Relaxed point defects in Te5Sr7As4Cd4 (R-3m)

Each is one defect in a periodic cell, named by the atoms that it adds and removes. Nearby atoms may have rearranged, and its site needn't be the most stable one. Unless it was free, the lattice is the bulk crystal's, which may come from another functional.

One Te vacancy (As28Cd28Sr49Te34, net moment 1 μB), relaxed in r2SCAN+rVV10:
139
Lattice="2.2834 -11.8651 0 -9.1338 -7.9101 0 -4.5669 2.6367 -34.3196" pbc="T T T"
Sr -11.417 -11.865 -32.336
Sr -6.85 -11.865 -32.336
Sr -9.134 -7.91 -32.336
Sr -4.567 -7.91 -32.336
Sr -11.417 -3.955 -32.336
Sr -6.85 -3.955 -32.336
Sr -4.567 0 -32.336
Te -11.417 -14.502 -30.363
Te -9.134 -10.547 -30.364
Te -4.567 -10.547 -30.363
Te -11.417 -6.592 -30.363
Te -6.85 -6.592 -30.363
Te -9.134 -2.637 -30.363
Te -4.567 -2.637 -30.363
Sr -9.134 -13.183 -28.377
Sr -11.417 -9.228 -28.377
Sr -6.85 -9.229 -28.377
Sr -2.283 -9.228 -28.377
Sr -9.134 -5.273 -28.377
Sr -4.567 -5.273 -28.377
Sr -6.85 -1.318 -28.377
As -9.134 -15.82 -26.562
As -11.418 -11.865 -26.561
As -6.85 -11.865 -26.561
As -9.133 -7.91 -26.562
As -4.567 -7.91 -26.562
As -6.85 -3.955 -26.56
As -4.567 0 -26.562
Cd -6.851 -14.502 -25.737
Cd -9.134 -10.547 -25.737
Cd -4.567 -10.547 -25.738
Cd -11.417 -6.592 -25.738
Cd -6.85 -6.592 -25.737
Cd -2.284 -6.592 -25.738
Cd -4.567 -2.636 -25.737
Cd -9.134 -15.82 -23.775
Cd -6.85 -11.866 -23.774
Cd -9.133 -7.91 -23.774
Cd -4.567 -7.911 -23.775
Cd -6.85 -3.955 -23.773
Cd -2.284 -3.955 -23.774
Cd -4.566 0 -23.775
As -6.851 -14.502 -22.926
As -9.134 -10.547 -22.928
As -4.566 -10.548 -22.929
As -11.417 -6.591 -22.929
As -6.85 -6.592 -22.926
As -2.285 -6.592 -22.929
As -4.567 -2.636 -22.926
Sr -9.137 -13.185 -21.15
Sr -6.847 -9.23 -21.15
Sr -2.284 -1.315 -21.15
Sr -4.567 -13.186 -21.143
Sr -2.283 -9.228 -21.15
Sr -9.132 -5.272 -21.143
Sr -4.569 -5.272 -21.143
Te -9.144 -15.825 -19.113
Te -6.861 -11.867 -19.135
Te -2.282 -11.854 -19.113
Te -9.127 -7.918 -19.135
Te -4.558 -7.917 -19.113
Te -6.85 -3.955 -19.129
Te -2.28 -3.945 -19.135
Sr -6.844 -14.499 -17.168
Sr -4.605 -10.571 -17.216
Sr -9.134 -10.547 -17.157
Sr -11.377 -6.613 -17.216
Sr -6.856 -6.588 -17.168
Sr -2.285 -6.546 -17.216
Sr -4.567 -2.643 -17.168
Te -9.158 -13.219 -15.184
Te -4.54 -13.149 -15.183
Te -6.807 -9.232 -15.184
Te -9.177 -5.268 -15.183
Te -4.55 -5.313 -15.183
Te -2.302 -1.279 -15.184
Sr -6.854 -11.869 -13.19
Sr -9.128 -7.912 -13.19
Sr -6.85 -3.955 -13.195
Sr -2.285 -3.949 -13.19
Sr -9.098 -15.798 -13.135
Sr -2.282 -11.907 -13.135
Sr -4.604 -7.89 -13.135
As -6.849 -14.502 -11.391
As -9.134 -10.547 -11.398
As -4.562 -10.545 -11.411
As -0.004 -10.544 -11.411
As -6.851 -6.59 -11.391
As -2.284 -6.597 -11.411
As -4.568 -2.638 -11.391
Cd -6.85 -17.139 -10.543
Cd -9.135 -13.177 -10.545
Cd -4.568 -13.184 -10.543
Cd -6.855 -9.232 -10.545
Cd -2.283 -9.228 -10.545
Cd -4.567 -5.273 -10.543
Cd -2.278 -1.321 -10.545
Cd -6.852 -14.502 -8.577
Cd -9.134 -10.547 -8.583
Cd -4.564 -10.544 -8.583
Cd -0.003 -10.546 -8.583
Cd -6.849 -6.593 -8.577
Cd -2.283 -6.595 -8.583
Cd -4.566 -2.635 -8.577
As -6.852 -17.141 -7.766
As -4.568 -13.181 -7.766
As -6.848 -9.23 -7.766
As -2.283 -9.228 -7.764
As -4.564 -5.274 -7.766
As -0.003 -5.275 -7.766
As -2.283 -1.315 -7.766
Sr -4.567 -15.82 -5.937
Sr -6.851 -11.865 -5.936
Sr -2.284 -11.864 -5.935
Sr -9.133 -7.911 -5.936
Sr -4.566 -7.91 -5.935
Sr -0.001 -7.911 -5.935
Sr -2.283 -3.954 -5.936
Te -6.85 -14.502 -3.964
Te -2.284 -14.502 -3.964
Te -4.567 -10.547 -3.963
Te 0 -10.547 -3.963
Te -6.85 -6.591 -3.964
Te -2.283 -6.591 -3.963
Te 0 -2.637 -3.963
Sr -6.85 -17.139 -1.977
Sr -4.567 -13.184 -1.977
Sr 0 -13.184 -1.977
Sr -6.85 -9.228 -1.977
Sr -2.283 -9.228 -1.977
Sr -4.567 -5.273 -1.977
Sr 0 -5.274 -1.977
Te -4.567 -15.82 -0.004
Te -6.85 -11.865 -0.004
Te -2.283 -11.865 -0.004
Te -4.567 -7.91 -0.004
Te 0 -7.91 -0.004
Te -2.283 -3.955 -0.004
Te 0 0 -0.004
